Relaxed structures from a DFT study of an adlayer of SiH on Si-terminated C54-TiSi2(111)

They can include metastable forms and reference structures, such as a clean host or a free molecule. Learned potentials proposed many of the starting structures, and made any amorphous part.

A slab (H15Si63Ti24), relaxed in rev-vdW-DF2 with the first 30 atoms held:
102
Lattice="11.8869 0 0 -3.2621 11.4608 0 0 0 22.5" pbc="T T F"
Si 0.07 2.651 6
Si 6.014 2.651 6
Si 2.945 6.471 6
Si 8.889 6.471 6
Si -0.123 10.292 6
Si 5.82 10.292 6
Si 3.042 1.896 6.934
Si 8.986 1.896 6.934
Si -0.026 5.716 6.934
Si 5.917 5.716 6.934
Si 2.849 9.536 6.934
Si 8.792 9.536 6.934
Ti 5.072 0.384 7.256
Ti 11.016 0.384 7.256
Ti 2.004 4.204 7.256
Ti 7.947 4.204 7.256
Ti -1.065 8.024 7.256
Ti 4.879 8.024 7.256
Ti -0.968 3.448 8.19
Ti 4.975 3.448 8.19
Ti 1.907 7.269 8.19
Ti 7.85 7.269 8.19
Ti -1.162 11.089 8.19
Ti 4.782 11.089 8.19
Si 1.062 1.936 8.512
Si 7.005 1.936 8.512
Si 3.937 5.757 8.512
Si 9.88 5.757 8.512
Si 0.868 9.577 8.512
Si 6.812 9.577 8.512
Si 3.992 1.197 9.421
Si 9.953 1.179 9.445
Si 0.889 5.026 9.406
Si 6.852 5.018 9.369
Si -2.127 8.87 9.389
Si 3.806 8.87 9.417
Si -0.147 7.284 9.648
Si 5.742 7.294 9.616
Si 2.852 3.48 9.66
Si 8.853 3.459 9.748
Si 8.673 11.084 9.72
Si 2.729 11.099 9.752
Si 2.859 6.481 10.633
Si 8.883 6.532 10.599
Si -0.21 10.271 10.631
Si 6.017 2.71 10.664
Si 0.038 2.697 10.798
Si 5.722 10.297 10.761
Ti 2.004 1.101 11.023
Ti 7.95 1.135 11.015
Ti 4.874 4.947 10.967
Ti 7.786 8.773 10.977
Ti -1.095 4.967 11.051
Ti 1.86 8.793 11.06
Si 3.871 2.727 11.815
Si 6.786 6.471 11.768
Ti -1.158 8.054 11.812
Ti 4.768 7.927 11.869
Ti 10.941 0.312 11.969
Ti 4.89 0.385 11.976
Ti 1.911 4.297 12.023
Si 0.813 6.548 12.038
Si 9.836 2.6 12.09
Si -2.164 10.328 12.137
Ti 7.91 4.191 12.189
Si 3.8 10.323 12.331
Si 6.561 9.37 13.05
Si 1.077 2.171 13.137
Si 0.693 9.61 13.115
Si 6.846 1.967 13.213
Si 9.84 6.12 13.207
Si 4.019 5.721 13.27
Si 8.753 8.338 13.421
Si 2.74 0.38 13.521
Si 2.762 8.127 13.453
Si 5.858 4.204 13.87
Si 4.616 1.838 14.186
Si 2.956 3.602 14.214
Si 7.649 5.953 14.218
Si 5.736 7.373 14.192
Si -0.178 7.772 14.218
Si 1.095 5.625 14.335
Si 7.509 0.049 14.382
Si 10.997 1.723 14.385
Si 9.309 3.413 14.46
Si 6.55 11.132 14.562
H 8.955 8.916 14.794
H -1.056 11.279 14.821
H 3.007 8.523 14.884
Si -1.082 5.124 15.095
H 5.996 4.076 15.374
H 2.048 5.953 15.454
H 4.909 1.573 15.641
H 5.275 7.684 15.593
H -0.826 8.025 15.555
H 3.422 11.176 15.599
H 8.507 2.949 15.657
H 2.641 3.668 15.687
H 7.981 5.729 15.67
H -0.308 1.705 15.787
H 7.098 10.558 15.839
H -1.393 5.735 16.43

A slab (H18Si66Ti24), relaxed in rev-vdW-DF2 with the first 30 atoms held:
108
Lattice="11.8869 0 0 -3.2621 11.4608 0 0 0 22.5" pbc="T T F"
Si 0.07 2.651 6
Si 6.014 2.651 6
Si 2.945 6.471 6
Si 8.889 6.471 6
Si -0.123 10.292 6
Si 5.82 10.292 6
Si 3.042 1.896 6.934
Si 8.986 1.896 6.934
Si -0.026 5.716 6.934
Si 5.917 5.716 6.934
Si 2.849 9.536 6.934
Si 8.792 9.536 6.934
Ti 5.072 0.384 7.256
Ti 11.016 0.384 7.256
Ti 2.004 4.204 7.256
Ti 7.947 4.204 7.256
Ti -1.065 8.024 7.256
Ti 4.879 8.024 7.256
Ti -0.968 3.448 8.19
Ti 4.975 3.448 8.19
Ti 1.907 7.269 8.19
Ti 7.85 7.269 8.19
Ti -1.162 11.089 8.19
Ti 4.782 11.089 8.19
Si 1.062 1.936 8.512
Si 7.005 1.936 8.512
Si 3.937 5.757 8.512
Si 9.88 5.757 8.512
Si 0.868 9.577 8.512
Si 6.812 9.577 8.512
Si 3.978 1.208 9.406
Si 9.937 1.205 9.399
Si 0.89 5.029 9.384
Si 6.834 5.018 9.372
Si -2.119 8.882 9.394
Si 3.79 8.872 9.395
Si -0.165 7.301 9.626
Si 5.741 7.306 9.591
Si 2.871 3.479 9.72
Si 8.822 3.465 9.709
Si 2.722 11.108 9.734
Si 8.657 11.111 9.756
Si 2.886 6.476 10.626
Si 8.876 6.533 10.58
Si 0.037 2.734 10.715
Si 5.974 2.663 10.682
Si 5.803 10.332 10.723
Si -0.144 10.352 10.722
Ti 1.968 1.143 10.996
Ti 7.962 1.137 10.972
Ti 4.863 4.904 10.998
Ti -1.114 4.952 10.998
Ti 1.854 8.772 11.034
Ti 7.821 8.79 11.011
Si 6.767 6.506 11.733
Ti 4.753 7.945 11.815
Ti -1.156 8.004 11.836
Si 3.847 2.597 11.946
Si 0.792 6.466 11.874
Si 9.857 2.643 12.013
Ti 10.935 0.33 12.109
Ti 5.047 0.358 12.073
Ti 7.888 4.239 12.131
Si 3.808 10.27 12.092
Ti 1.962 4.274 12.164
Si -2.104 10.318 12.196
Si 0.913 1.967 13.136
Si 7.013 2.091 13.131
Si 9.897 6.016 13.148
Si 6.518 9.299 13.057
Si 0.601 9.451 13.082
Si 3.984 5.831 13.189
Si 8.683 8.146 13.391
Si 2.749 8.241 13.459
Si 5.793 4.308 13.764
Si 7.247 0.017 14.148
Si 7.623 5.992 14.143
Si 4.951 1.867 14.23
Si 1.703 6.218 14.241
Si 5.635 7.315 14.189
Si 3.221 3.465 14.34
Si -0.282 7.574 14.262
Si -2.658 11.143 14.309
Si 10.497 1.726 14.357
Si 0.573 3.947 14.402
Si 6.216 11.068 14.495
Si 8.8 3.357 14.562
Si 0.664 11.161 14.595
H 8.925 8.605 14.799
H 3.119 8.911 14.764
Si 2.244 1.219 15.063
Si -1.395 4.923 15.099
H 6.004 4.242 15.267
H 3.311 11.302 15.48
H 7.967 5.842 15.603
H 5.202 7.65 15.593
H -0.863 8.006 15.587
H 8.712 10.489 15.565
H 11.234 1.679 15.683
H 5.373 1.858 15.686
H 1.174 3.546 15.729
H 3.439 4.077 15.704
H 2.174 5.969 15.656
H 7.941 3.16 15.792
H 1.325 10.673 15.848
H 6.517 10.624 15.898
H 1.924 1.373 16.523
H -1.301 5.491 16.485

A slab (H18Si66Ti24), relaxed in rev-vdW-DF2 with the first 30 atoms held:
108
Lattice="11.8869 0 0 -3.2621 11.4608 0 0 0 22.5" pbc="T T F"
Si 0.07 2.651 6
Si 6.014 2.651 6
Si 2.945 6.471 6
Si 8.889 6.471 6
Si -0.123 10.292 6
Si 5.82 10.292 6
Si 3.042 1.896 6.934
Si 8.986 1.896 6.934
Si -0.026 5.716 6.934
Si 5.917 5.716 6.934
Si 2.849 9.536 6.934
Si 8.792 9.536 6.934
Ti 5.072 0.384 7.256
Ti 11.016 0.384 7.256
Ti 2.004 4.204 7.256
Ti 7.947 4.204 7.256
Ti -1.065 8.024 7.256
Ti 4.879 8.024 7.256
Ti -0.968 3.448 8.19
Ti 4.975 3.448 8.19
Ti 1.907 7.269 8.19
Ti 7.85 7.269 8.19
Ti -1.162 11.089 8.19
Ti 4.782 11.089 8.19
Si 1.062 1.936 8.512
Si 7.005 1.936 8.512
Si 3.937 5.757 8.512
Si 9.88 5.757 8.512
Si 0.868 9.577 8.512
Si 6.812 9.577 8.512
Si 4.034 1.204 9.434
Si 9.94 1.189 9.415
Si 0.935 5.016 9.406
Si 6.803 5.006 9.392
Si -2.132 8.876 9.395
Si 3.791 8.869 9.397
Si -0.179 7.265 9.619
Si 5.759 7.295 9.618
Si 8.807 3.474 9.742
Si 2.747 11.108 9.745
Si 8.666 11.098 9.735
Si 2.917 3.442 9.76
Si 2.858 6.505 10.616
Si 8.842 6.512 10.614
Si 5.691 10.282 10.616
Si -0.156 10.357 10.618
Si 0.101 2.728 10.731
Si 5.911 2.672 10.791
Ti 2.049 1.172 11.003
Ti -1.08 4.946 10.965
Ti 4.805 4.948 11.049
Ti 1.834 8.79 11.044
Ti 7.751 8.773 10.953
Ti 7.989 1.149 11.059
Si 6.733 6.471 11.85
Ti -1.169 8.047 11.813
Ti 4.756 7.983 11.82
Si 0.748 6.479 11.89
Ti 4.971 0.317 11.983
Si 9.923 2.693 12.001
Ti 10.956 0.27 12.103
Ti 1.914 4.272 12.075
Si -2.021 10.4 12.115
Ti 7.914 4.221 12.245
Si 3.808 10.356 12.193
Si 3.885 2.611 12.439
Si 6.517 9.519 13.024
Si 6.863 1.92 13.122
Si 9.94 5.994 13.123
Si 0.538 9.523 13.057
Si 3.868 6.028 13.208
Si 8.665 8.213 13.248
Si 1.289 1.839 13.299
Si 2.754 8.296 13.422
Si 8.737 0.215 13.473
Si 10.914 1.69 14.187
Si 1.669 6.131 14.228
Si 7.669 6.246 14.238
Si -0.251 7.583 14.198
Si 5.735 7.68 14.247
Si 9.174 3.322 14.428
Si 6.59 4.041 14.438
Si 0.779 3.86 14.486
Si 8.554 10.723 14.47
H 9.061 9.08 14.56
H 3.028 8.926 14.764
H 8.478 0.006 14.942
Si 5.617 1.184 14.938
Si 3.978 2.847 14.906
Si 0.691 10.965 14.869
Si -1.178 4.941 15.087
Si 1.848 0.45 15.17
Si 4.631 5.05 15.162
H 8.681 2.412 15.523
H -0.884 7.941 15.527
H 8.207 6.114 15.648
H 5.142 7.998 15.598
H 7.606 10.437 15.613
H 11.04 1.402 15.667
H 2.1 6.069 15.686
H 1.393 3.505 15.809
H 7.072 3.633 15.808
H 3.079 2.427 16.031
H 1.129 10.135 16.046
H 6.507 0.811 16.097
H -1.215 5.478 16.487
H 1.611 0.965 16.561
H 4.751 5.589 16.555

A slab (H18Si66Ti24), relaxed in rev-vdW-DF2 with the first 30 atoms held:
108
Lattice="11.8869 0 0 -3.2621 11.4608 0 0 0 22.5" pbc="T T F"
Si 0.07 2.651 6
Si 6.014 2.651 6
Si 2.945 6.471 6
Si 8.889 6.471 6
Si -0.123 10.292 6
Si 5.82 10.292 6
Si 3.042 1.896 6.934
Si 8.986 1.896 6.934
Si -0.026 5.716 6.934
Si 5.917 5.716 6.934
Si 2.849 9.536 6.934
Si 8.792 9.536 6.934
Ti 5.072 0.384 7.256
Ti 11.016 0.384 7.256
Ti 2.004 4.204 7.256
Ti 7.947 4.204 7.256
Ti -1.065 8.024 7.256
Ti 4.879 8.024 7.256
Ti -0.968 3.448 8.19
Ti 4.975 3.448 8.19
Ti 1.907 7.269 8.19
Ti 7.85 7.269 8.19
Ti -1.162 11.089 8.19
Ti 4.782 11.089 8.19
Si 1.062 1.936 8.512
Si 7.005 1.936 8.512
Si 3.937 5.757 8.512
Si 9.88 5.757 8.512
Si 0.868 9.577 8.512
Si 6.812 9.577 8.512
Si 3.979 1.207 9.407
Si 9.938 1.205 9.398
Si 0.89 5.029 9.384
Si 6.834 5.018 9.371
Si -2.119 8.882 9.393
Si 3.789 8.872 9.395
Si -0.164 7.301 9.627
Si 5.74 7.307 9.591
Si 2.871 3.479 9.72
Si 8.823 3.464 9.708
Si 2.722 11.108 9.733
Si 8.658 11.11 9.757
Si 2.885 6.476 10.627
Si 8.877 6.533 10.58
Si 0.037 2.735 10.714
Si 5.975 2.663 10.682
Si 5.803 10.332 10.724
Si -0.144 10.352 10.724
Ti 1.967 1.143 10.996
Ti 7.962 1.137 10.972
Ti 4.864 4.903 10.996
Ti -1.114 4.952 10.999
Ti 1.853 8.772 11.034
Ti 7.821 8.79 11.011
Si 6.767 6.505 11.731
Ti 4.753 7.945 11.814
Ti -1.157 8.004 11.837
Si 3.848 2.598 11.945
Si 0.792 6.467 11.875
Si 9.857 2.642 12.012
Ti 10.935 0.331 12.108
Ti 5.047 0.357 12.071
Ti 7.89 4.239 12.13
Si 3.808 10.269 12.091
Ti 1.962 4.276 12.164
Si -2.105 10.318 12.197
Si 0.913 1.972 13.135
Si 7.012 2.092 13.129
Si 9.896 6.016 13.149
Si 6.517 9.297 13.057
Si 0.602 9.452 13.083
Si 3.984 5.828 13.187
Si 8.683 8.147 13.392
Si 2.747 8.242 13.46
Si 5.793 4.307 13.758
Si 7.248 0.019 14.146
Si 7.623 5.991 14.142
Si 4.949 1.869 14.226
Si 1.701 6.222 14.243
Si 5.633 7.312 14.186
Si 3.216 3.463 14.34
Si -0.283 7.576 14.264
Si -2.66 11.149 14.308
Si 10.496 1.725 14.355
Si 0.571 3.949 14.401
Si 6.216 11.067 14.494
Si 8.801 3.357 14.562
Si 0.662 11.164 14.594
H 8.924 8.602 14.801
H 3.121 8.917 14.762
Si 2.243 1.222 15.063
Si -1.396 4.925 15.102
H 6.002 4.241 15.261
H 3.309 11.304 15.476
H 7.962 5.842 15.604
H 5.204 7.646 15.592
H -0.868 8.012 15.586
H 8.709 10.49 15.56
H 11.234 1.68 15.681
H 5.372 1.859 15.682
H 1.17 3.546 15.729
H 3.435 4.078 15.702
H 2.174 5.969 15.656
H 7.939 3.162 15.79
H 1.324 10.677 15.847
H 6.515 10.624 15.899
H 1.928 1.377 16.524
H -1.306 5.495 16.487

A slab (H18Si66Ti24), relaxed in rev-vdW-DF2 with the first 30 atoms held:
108
Lattice="11.8869 0 0 -3.2621 11.4608 0 0 0 22.5" pbc="T T F"
Si 0.07 2.651 6
Si 6.014 2.651 6
Si 2.945 6.471 6
Si 8.889 6.471 6
Si -0.123 10.292 6
Si 5.82 10.292 6
Si 3.042 1.896 6.934
Si 8.986 1.896 6.934
Si -0.026 5.716 6.934
Si 5.917 5.716 6.934
Si 2.849 9.536 6.934
Si 8.792 9.536 6.934
Ti 5.072 0.384 7.256
Ti 11.016 0.384 7.256
Ti 2.004 4.204 7.256
Ti 7.947 4.204 7.256
Ti -1.065 8.024 7.256
Ti 4.879 8.024 7.256
Ti -0.968 3.448 8.19
Ti 4.975 3.448 8.19
Ti 1.907 7.269 8.19
Ti 7.85 7.269 8.19
Ti -1.162 11.089 8.19
Ti 4.782 11.089 8.19
Si 1.062 1.936 8.512
Si 7.005 1.936 8.512
Si 3.937 5.757 8.512
Si 9.88 5.757 8.512
Si 0.868 9.577 8.512
Si 6.812 9.577 8.512
Si 3.976 1.192 9.417
Si 9.96 1.196 9.421
Si 0.896 5.026 9.388
Si 6.842 5.009 9.382
Si -2.109 8.877 9.406
Si 3.807 8.872 9.402
Si -0.163 7.295 9.628
Si 5.744 7.299 9.591
Si 8.825 3.448 9.709
Si 2.872 3.466 9.717
Si 2.716 11.098 9.746
Si 8.669 11.098 9.728
Si 2.898 6.483 10.627
Si 8.879 6.535 10.58
Si 5.956 2.647 10.68
Si 0.018 2.716 10.721
Si 5.758 10.313 10.713
Si -0.198 10.316 10.757
Ti 1.962 1.135 10.998
Ti 7.958 1.137 10.956
Ti -1.115 4.948 11.001
Ti 4.863 4.897 10.994
Ti 1.877 8.781 11.037
Ti 7.824 8.802 11.022
Si 6.77 6.497 11.734
Ti -1.146 8.008 11.845
Ti 4.773 7.962 11.819
Si 0.801 6.464 11.865
Ti 4.981 0.348 12.031
Ti 10.922 0.354 11.973
Si 3.834 2.578 11.963
Si 9.825 2.637 12.038
Ti 7.848 4.197 12.127
Ti 1.968 4.257 12.162
Si -2.133 10.358 12.321
Si 3.856 10.353 12.25
Si 6.523 9.355 13.042
Si 9.896 6.018 13.145
Si 0.666 9.386 13.099
Si 0.942 1.932 13.159
Si 7.017 1.954 13.16
Si 4.038 5.854 13.191
Si 8.669 8.143 13.376
Si 2.806 8.218 13.452
Si 5.82 4.24 13.813
Si 7.638 5.947 14.136
Si 4.899 1.794 14.234
Si 1.729 6.196 14.236
Si 5.703 7.343 14.183
Si 7.526 0 14.345
Si 10.657 1.701 14.332
Si 3.359 3.601 14.306
Si -0.261 7.532 14.258
Si 0.627 3.964 14.392
Si 8.9 3.326 14.483
Si 6.527 11.013 14.624
Si 0.605 11.113 14.613
Si -1.86 10.759 14.661
H 8.821 8.604 14.797
H 3.147 8.813 14.798
Si 2.249 1.414 15.119
Si -1.354 4.913 15.08
H 6.058 4.218 15.314
H 7.995 5.798 15.595
H 5.276 7.668 15.592
H -0.822 7.919 15.601
H 3.426 11.236 15.575
H 11.26 1.729 15.732
H 5.345 1.84 15.682
H 8.095 3.019 15.73
H 1.208 3.55 15.726
H 3.465 4.092 15.733
H 2.21 5.99 15.655
H -1.834 9.867 15.877
H 7.14 10.511 15.903
H 1.238 10.672 15.898
H -1.324 5.462 16.476
H 2.167 1.552 16.615
